Relaxed surfaces of NbNiAl (Imma)

Miller indices refer to the conventional cell with roughly a = 4.9 Å, b = 5.0 Å, c = 6.8 Å. A slab's termination, or an adsorbate's site, needn't be the most stable one. Unless it was free, the lattice is the bulk crystal's, which may come from another functional.

A (011) slab (12 Al, 12 Nb and 12 Ni atoms), relaxed in r2SCAN with the first 12 atoms held:
36
Lattice="4.8853 0 0 0 8.4873 0 0 0 25.4116" pbc="T T F"
Ni 1.221 0.854 11.44
Ni 3.664 0.854 11.44
Al 0 2.976 11.44
Ni 1.221 5.097 11.44
Ni 3.664 5.097 11.44
Al 2.443 7.219 11.44
Nb 2.443 3.032 12.957
Nb 0 7.276 12.957
Al 2.443 0.22 13.465
Al 0 4.463 13.465
Nb 0 1.651 13.972
Nb 2.443 5.895 13.972
Al 0 0.036 7.248
Al 2.443 4.28 7.248
Ni 1.24 2.181 7.622
Ni 3.645 2.181 7.622
Ni 1.203 6.425 7.622
Ni 3.683 6.425 7.622
Nb 2.443 0.025 8.798
Nb 0 4.269 8.798
Al 0 1.378 9.468
Al 2.443 5.622 9.468
Nb 2.443 2.882 9.919
Nb 0 7.126 9.919
Al 2.443 1.771 15.483
Ni 1.219 3.841 15.532
Ni 3.666 3.841 15.532
Al 0 6.015 15.483
Ni 1.223 8.085 15.532
Ni 3.662 8.085 15.532
Nb 0 1.698 16.928
Nb 2.443 5.942 16.928
Al 2.443 3.153 17.737
Al 0 7.397 17.737
Nb 2.443 0.297 17.787
Nb 0 4.541 17.787

A (121) slab (20 Al, 20 Nb and 20 Ni atoms, net moment 7 μB), relaxed in r2SCAN:
60
Lattice="8.4051 0 0 2.7262 9.4058 0 0 0 25.3999" pbc="T T F"
Ni 3.504 2.524 7.774
Al 1.242 1.891 8.23
Al 5.727 2.007 8.291
Al 2.766 6.578 8.295
Al 6.818 6.75 8.336
Nb 7.778 4.003 8.444
Nb 9.09 8.528 8.518
Ni 2.059 4.209 8.581
Ni 3.514 8.867 8.635
Nb 3.531 0.112 8.783
Nb 4.897 4.651 8.855
Ni 9.008 6.047 9.431
Ni 7.672 1.289 9.466
Nb 4.802 7.317 10.245
Nb 3.457 2.599 10.296
Al 1.378 0.727 10.574
Al 5.569 0.741 10.594
Ni 6.263 3.027 10.564
Al 2.718 5.411 10.566
Al 6.925 5.444 10.593
Ni 7.605 7.746 10.551
Nb 9.011 3.436 10.834
Nb 10.402 8.161 10.854
Ni 4.821 4.69 11.631
Ni 6.187 9.4 11.635
Nb 7.672 1.269 12.446
Nb 8.999 5.968 12.412
Ni 2.047 1.687 12.708
Al 2.726 4.036 12.7
Al 6.929 4.036 12.7
Ni 3.405 6.385 12.691
Al 4.089 8.739 12.7
Al 8.292 8.739 12.7
Nb 4.859 2.103 12.987
Nb 6.186 6.803 12.954
Ni 9.036 3.382 13.768
Ni 10.396 8.078 13.765
Nb 6.182 9.317 14.546
Nb 4.846 4.635 14.566
Ni 6.253 0.325 14.849
Al 6.933 2.628 14.807
Al 2.734 2.66 14.834
Ni 7.594 5.045 14.836
Al 4.075 7.345 14.826
Al 8.289 7.331 14.806
Nb 1.995 5.473 15.104
Nb 0.65 0.755 15.155
Ni 6.186 6.783 15.934
Ni 4.849 2.025 15.969
Nb 8.961 3.421 16.545
Nb 10.326 7.959 16.617
Ni 3.394 3.862 16.819
Ni 4.665 8.61 16.765
Nb 7.493 8.95 16.882
Nb 6.079 4.068 16.956
Al 7.039 1.322 17.064
Al 2.686 1.493 17.105
Al 8.13 6.065 17.109
Al 4.21 6.181 17.17
Ni 1.949 5.548 17.626

A (110) slab (12 Al, 12 Nb and 12 Ni atoms), relaxed in r2SCAN with the first 12 atoms held:
36
Lattice="6.8396 0 0 0 7.0086 0 0 0 24.413" pbc="T T F"
Al 0 1.604 10.893
Ni 5.13 3.356 10.893
Al 3.42 5.108 10.893
Ni 1.71 6.86 10.893
Nb 4.273 0.703 11.769
Nb 0.853 4.207 11.769
Ni 1.71 1.554 12.644
Al 3.42 3.306 12.644
Ni 5.13 5.058 12.644
Al 0 6.811 12.644
Nb 5.986 2.405 13.52
Nb 2.567 5.91 13.52
Al 3.602 1.73 7.313
Al 0.182 5.234 7.313
Ni 1.793 3.246 7.6
Ni 5.213 6.75 7.6
Nb 0.76 0.826 8.339
Nb 4.179 4.33 8.339
Al 6.769 3.43 9.118
Al 3.35 6.934 9.118
Ni 5.147 1.626 9.15
Ni 1.727 5.13 9.15
Nb 2.555 2.481 10.012
Nb 5.975 5.985 10.012
Al 3.456 1.431 14.349
Al 0.036 4.935 14.349
Ni 1.728 3.221 14.441
Ni 5.147 6.725 14.441
Nb 0.894 0.669 15.259
Nb 4.314 4.173 15.259
Ni 5.074 1.5 16.114
Ni 1.654 5.004 16.114
Al 6.759 3.188 16.325
Al 3.339 6.692 16.325
Nb 2.69 2.599 16.67
Nb 6.11 6.103 16.67

A (101) slab (12 Al, 12 Nb and 12 Ni atoms), relaxed in r2SCAN with the first 12 atoms held:
36
Lattice="5.0254 0 0 0 8.4051 0 0 0 25.2143" pbc="T T F"
Nb 3.769 3.452 11.365
Nb 1.256 7.654 11.365
Ni 1.256 2.045 11.861
Ni 3.769 6.247 11.861
Nb 3.769 0.638 12.357
Nb 1.256 4.84 12.357
Ni 1.256 0.625 13.849
Al 0 2.726 13.849
Al 2.513 2.726 13.849
Ni 3.769 4.827 13.849
Al 0 6.929 13.849
Al 2.513 6.929 13.849
Nb 1.256 2.158 7.575
Nb 3.769 6.36 7.575
Ni 3.769 0.744 7.863
Ni 1.256 4.946 7.863
Nb 3.769 3.475 8.435
Nb 1.256 7.678 8.435
Ni 1.256 3.442 9.836
Ni 3.769 7.645 9.836
Al 2.518 1.342 9.895
Al 5.02 1.342 9.895
Al 0.005 5.545 9.895
Al 2.507 5.545 9.895
Nb 3.769 0.601 15.371
Nb 1.256 4.803 15.371
Ni 3.769 3.454 15.805
Ni 1.256 7.657 15.805
Nb 1.256 1.983 16.387
Nb 3.769 6.186 16.387
Ni 3.769 1.912 17.613
Ni 1.256 6.115 17.613
Al 0.001 4.048 17.831
Al 2.511 4.048 17.831
Al 2.514 8.25 17.831
Al 5.024 8.25 17.831

A (112) slab (20 Al, 20 Nb and 20 Ni atoms), relaxed in r2SCAN with the first 24 atoms held:
60
Lattice="7.0086 0 0 -0.198 9.7909 0 0 0 25.7929" pbc="T T F"
Nb 0.901 1.166 11.062
Al 3.504 2.389 11.061
Nb 6.108 3.612 11.059
Ni 3.455 4.837 11.061
Nb 0.802 6.062 11.062
Al 3.405 7.284 11.061
Nb 6.009 8.507 11.059
Ni 3.356 9.732 11.061
Al 5.306 1.136 12.284
Ni 1.752 3.583 12.284
Al 5.207 6.031 12.284
Ni 1.653 8.479 12.284
Nb 2.702 1.105 13.506
Ni 0.05 2.33 13.508
Nb 4.405 3.555 13.509
Al 0 4.778 13.508
Nb 2.603 6.001 13.506
Ni -0.05 7.226 13.508
Nb 4.306 8.451 13.509
Al -0.099 9.673 13.508
Ni 5.355 1.077 14.731
Al 1.802 3.525 14.731
Ni 5.256 5.972 14.731
Al 1.703 8.42 14.731
Al 5.028 1.412 7.471
Al 4.929 6.307 7.471
Ni 2.081 3.736 7.59
Ni 1.982 8.631 7.59
Al 6.906 4.853 8.425
Al 6.807 9.748 8.425
Ni 0.028 2.401 8.604
Ni -0.071 7.297 8.604
Nb 2.581 1.23 8.672
Nb 4.326 3.722 8.741
Nb 2.482 6.125 8.672
Nb 4.227 8.618 8.741
Ni 5.307 1.178 9.864
Al 1.654 3.666 9.889
Ni 5.208 6.074 9.864
Al 1.555 8.561 9.889
Al 3.633 2.276 15.886
Ni 3.552 4.737 15.937
Al 3.534 7.172 15.886
Ni 3.453 9.632 15.937
Nb 1.027 1.042 15.961
Nb 6.161 3.489 15.985
Nb 0.928 5.937 15.961
Nb 6.062 8.385 15.985
Al 5.375 0.982 17.254
Ni 1.92 3.49 17.251
Al 5.276 5.877 17.254
Ni 1.821 8.386 17.251
Nb 2.642 1.145 18.158
Nb 4.482 3.413 18.215
Nb 2.543 6.04 18.158
Nb 4.383 8.308 18.215
Ni 0.137 2.156 18.258
Ni 0.038 7.052 18.258
Al 0.184 4.565 18.499
Al 0.085 9.46 18.499

A (010) slab (12 Al, 12 Nb and 12 Ni atoms, net moment 1.5 μB), relaxed in r2SCAN with the first 12 atoms held:
36
Lattice="4.8853 0 0 0 6.8396 0 0 0 28.5997" pbc="T T F"
Al 0 0 12.415
Al 2.443 3.42 12.415
Ni 1.221 1.71 13.672
Ni 3.664 1.71 13.672
Nb 0 4.273 13.672
Nb 2.443 5.986 13.672
Al 0 0 14.928
Al 2.443 3.42 14.928
Nb 2.443 0.853 16.184
Nb 0 2.567 16.184
Ni 1.221 5.13 16.184
Ni 3.664 5.13 16.184
Al 2.443 3.438 7.402
Al 0 6.821 7.402
Ni 1.222 1.71 8.672
Ni 3.664 1.71 8.672
Nb 0 4.25 8.683
Nb 2.443 6.008 8.688
Al 2.443 3.433 9.908
Al 0 6.826 9.908
Nb 2.443 0.844 11.146
Nb 0 2.574 11.146
Ni 1.222 5.131 11.156
Ni 3.664 5.131 11.156
Al 2.443 3.436 17.462
Al 0 6.823 17.46
Ni 1.22 1.71 18.655
Ni 3.665 1.71 18.655
Nb 0 4.247 18.703
Nb 2.443 6.015 18.697
Al 0 0.08 20.054
Al 2.443 3.328 20.059
Nb 2.443 0.771 21.033
Nb 0 2.627 21.031
Ni 1.219 5.123 20.968
Ni 3.666 5.123 20.968

A (103) slab (20 Al, 20 Nb and 20 Ni atoms, net moment 2.1 μB), relaxed in r2SCAN:
60
Lattice="5.0254 0 0 0 16.1733 0 0 0 25.1098" pbc="T T F"
Ni 1.256 1.021 7.732
Al 2.517 2.924 8.375
Al 5.021 2.924 8.375
Nb 1.256 5.525 8.392
Al 0.007 10.901 8.417
Al 2.505 10.901 8.417
Nb 3.769 13.575 8.35
Ni 1.256 15.013 8.494
Ni 3.769 7.086 8.559
Nb 3.769 0.256 8.686
Nb 1.256 8.303 8.845
Ni 3.769 4.759 9.326
Ni 1.256 12.777 9.356
Nb 1.256 1.035 10.192
Nb 3.769 9.105 10.221
Ni 3.769 2.511 10.452
Ni 1.256 10.575 10.498
Al 0.005 14.631 10.519
Al 2.508 14.631 10.519
Al 2.522 6.526 10.581
Al 5.016 6.526 10.581
Nb 1.256 4.001 10.707
Nb 3.769 12.078 10.673
Ni 3.769 0.301 11.479
Ni 1.256 8.365 11.538
Nb 1.256 12.774 12.233
Nb 3.769 4.69 12.285
Ni 3.769 14.262 12.523
Al 0 2.125 12.555
Al 2.513 2.125 12.555
Ni 1.256 6.161 12.587
Al 0 10.212 12.555
Al 2.513 10.212 12.555
Nb 1.256 15.733 12.825
Nb 3.769 7.649 12.877
Ni 1.256 3.949 13.63
Ni 3.769 12.059 13.572
Nb 3.769 0.249 14.403
Nb 1.256 8.345 14.436
Al 0.009 13.898 14.529
Al 2.503 13.898 14.529
Al 2.518 5.793 14.591
Al 5.02 5.793 14.591
Ni 3.769 9.848 14.612
Ni 1.256 1.739 14.658
Nb 3.769 3.215 14.918
Nb 1.256 11.319 14.889
Ni 3.769 7.646 15.754
Ni 1.256 15.664 15.784
Nb 3.769 12.12 16.264
Nb 1.256 3.995 16.424
Ni 3.769 5.411 16.616
Ni 1.256 13.338 16.551
Al 0.005 1.326 16.735
Al 2.508 1.326 16.735
Al 2.52 9.522 16.692
Al 5.018 9.522 16.692
Nb 3.769 14.899 16.718
Nb 1.256 6.849 16.76
Ni 3.769 3.229 17.378

A (013) slab (20 Al, 20 Nb and 20 Ni atoms), relaxed in r2SCAN:
60
Lattice="4.8853 0 0 0 16.555 0 0 0 25.161" pbc="T T F"
Al 2.443 0.68 7.438
Al 2.443 3.119 8.272
Al 0 11.292 8.297
Nb 0 4.581 8.373
Nb 2.443 12.901 8.399
Ni 1.165 7.553 8.634
Ni 3.721 7.553 8.634
Ni 1.231 15.598 8.579
Ni 3.655 15.598 8.579
Nb 0 1.624 8.652
Nb 2.443 10.038 8.84
Al 2.443 5.533 9.266
Al 0 13.678 9.426
Nb 2.443 1.036 10.251
Nb 0 9.306 10.284
Ni 1.226 3.63 10.413
Ni 3.659 3.63 10.413
Ni 1.217 11.871 10.504
Ni 3.669 11.871 10.504
Al 2.443 7.744 10.589
Al 0 15.997 10.567
Nb 0 6.227 10.652
Nb 2.443 14.491 10.748
Al 0 1.767 11.511
Al 2.443 10.048 11.637
Nb 2.443 5.479 12.209
Nb 0 13.812 12.331
Al 0 4.029 12.54
Ni 1.221 8.178 12.581
Ni 3.664 8.178 12.581
Al 2.443 12.326 12.62
Ni 1.221 16.455 12.58
Ni 3.664 16.455 12.58
Nb 2.443 2.542 12.83
Nb 0 10.876 12.953
Al 0 6.307 13.524
Al 2.443 14.588 13.649
Nb 0 1.863 14.412
Nb 2.443 10.127 14.509
Al 2.443 0.358 14.593
Al 0 8.61 14.573
Ni 1.226 4.484 14.657
Ni 3.659 4.484 14.657
Ni 1.217 12.725 14.748
Ni 3.669 12.725 14.748
Nb 2.443 7.049 14.878
Nb 0 15.319 14.909
Al 2.443 2.677 15.735
Al 0 10.822 15.896
Nb 0 6.316 16.32
Ni 1.278 8.802 16.527
Ni 3.607 8.802 16.527
Nb 2.443 14.732 16.509
Ni 1.212 0.757 16.581
Ni 3.673 0.757 16.581
Nb 0 3.452 16.762
Nb 2.443 11.774 16.787
Al 2.443 5.062 16.864
Al 0 13.236 16.889
Al 0 15.675 17.723

A (211) slab (20 Al, 20 Nb and 20 Ni atoms, net moment 1.2 μB), relaxed in r2SCAN:
60
Lattice="8.4873 0 0 -2.5363 9.4588 0 0 0 25.2382" pbc="T T F"
Al -1.104 7.382 7.458
Al 7.1 0.855 8.344
Nb 4.02 1.04 8.366
Al 5.778 5.547 8.353
Nb 2.746 5.866 8.368
Ni 2.025 3.036 8.537
Ni 0.892 7.836 8.493
Ni 5.279 7.908 8.475
Ni 6.516 3.131 8.567
Nb 1.372 0.402 8.788
Nb 0.089 5.05 8.782
Al 4.262 3.727 9.33
Al 3.06 8.477 9.405
Nb -0.051 2.491 10.269
Nb -1.307 7.216 10.287
Ni 2.138 4.436 10.519
Ni 6.345 4.451 10.532
Ni 0.883 9.155 10.54
Ni 5.097 9.185 10.52
Al 2.757 2.092 10.597
Al 1.488 6.823 10.598
Nb 5.537 1.594 10.726
Nb 4.284 6.327 10.718
Al 1.284 0.308 11.601
Al 0.007 5.044 11.607
Nb 4.209 3.766 12.309
Nb 2.947 8.495 12.33
Ni 3.387 0.95 12.619
Ni 7.635 0.948 12.62
Al 6.995 3.311 12.623
Ni 2.125 5.672 12.62
Ni 6.364 5.678 12.618
Al 5.735 8.045 12.617
Nb 1.298 2.86 12.909
Nb 0.033 7.59 12.929
Al 5.495 1.586 13.634
Al 4.237 6.311 13.634
Nb 1.243 0.303 14.512
Nb -0.039 5.024 14.523
Al 2.757 4.531 14.645
Al 1.487 9.262 14.64
Ni 3.359 2.198 14.7
Ni 7.634 2.169 14.72
Ni 2.109 6.915 14.717
Ni 6.384 6.904 14.707
Nb 5.552 4.14 14.953
Nb 4.295 8.863 14.972
Al 1.184 2.876 15.838
Al -0.017 7.623 15.902
Nb 5.404 1.5 16.448
Nb 4.155 6.308 16.457
Ni 3.353 3.518 16.748
Ni 6.225 8.227 16.672
Ni 2.219 8.317 16.7
Ni 7.449 3.446 16.764
Nb 2.753 0.845 16.873
Al 8.163 1.04 16.896
Nb 1.497 5.487 16.872
Al -1.535 5.809 16.885
Al 5.348 3.976 17.783

A (031) slab (28 Al, 28 Nb and 28 Ni atoms, net moment 1.8 μB), relaxed in r2SCAN:
84
Lattice="4.8853 0 0 0 21.1252 0 0 0 26.1692" pbc="T T F"
Al 2.443 18.383 7.456
Nb 2.443 1.673 8.018
Al 2.443 4.585 8.08
Nb 0 12.362 8.061
Al 0 15.231 8.132
Ni 1.213 20.322 8.371
Ni 3.672 20.322 8.371
Ni 1.257 9.909 8.469
Ni 3.629 9.909 8.469
Al 0 1.168 8.935
Nb 2.443 7.244 8.857
Al 2.443 11.875 8.948
Nb 0 17.893 8.878
Nb 0 5.527 9.326
Nb 2.443 16.169 9.341
Al 0 8.295 9.657
Ni 1.224 3.156 9.763
Ni 3.661 3.156 9.763
Ni 1.218 13.775 9.833
Ni 3.667 13.775 9.833
Al 2.443 18.932 9.895
Nb 2.443 0.618 10.438
Nb 0 11.227 10.479
Al 2.443 5.097 10.605
Al 0 15.697 10.666
Nb 2.443 9.52 10.821
Nb 0 20.086 10.89
Al 0 1.788 11.413
Ni 1.223 7.076 11.414
Ni 3.663 7.076 11.414
Al 2.443 12.372 11.467
Ni 1.22 17.63 11.507
Ni 3.665 17.63 11.507
Nb 0 4.605 12.082
Nb 2.443 15.172 12.14
Al 0 9.02 12.219
Al 2.443 19.59 12.316
Nb 2.443 2.928 12.415
Nb 0 13.502 12.482
Al 2.443 5.721 13.049
Ni 1.221 0.431 13.087
Ni 3.664 0.431 13.087
Ni 1.221 10.993 13.087
Ni 3.664 10.993 13.087
Al 0 16.266 13.124
Nb 2.443 8.484 13.691
Nb 0 19.058 13.758
Al 0 2.397 13.858
Nb 0 6.814 14.033
Al 2.443 12.967 13.955
Nb 2.443 17.382 14.091
Ni 1.223 4.357 14.667
Ni 3.663 4.357 14.667
Al 0 9.615 14.707
Ni 1.22 14.911 14.759
Ni 3.665 14.911 14.759
Al 2.443 20.199 14.76
Nb 2.443 1.901 15.284
Nb 0 12.466 15.353
Al 2.443 6.29 15.507
Al 0 16.89 15.568
Nb 0 0.244 15.735
Nb 2.443 10.76 15.694
Al 0 3.055 16.278
Ni 1.225 8.212 16.341
Ni 3.661 8.212 16.341
Ni 1.218 18.831 16.41
Ni 3.667 18.831 16.41
Al 2.443 13.692 16.517
Nb 0 5.818 16.832
Nb 2.443 16.46 16.847
Al 0 10.111 17.226
Al 2.443 20.819 17.239
Nb 2.443 4.093 17.295
Nb 0 14.743 17.317
Ni 1.186 12.077 17.704
Ni 3.7 12.077 17.704
Ni 1.23 1.665 17.803
Ni 3.656 1.665 17.803
Al 2.443 6.755 18.042
Nb 2.443 9.625 18.112
Al 0 17.402 18.094
Nb 0 20.314 18.156
Al 0 3.604 18.717
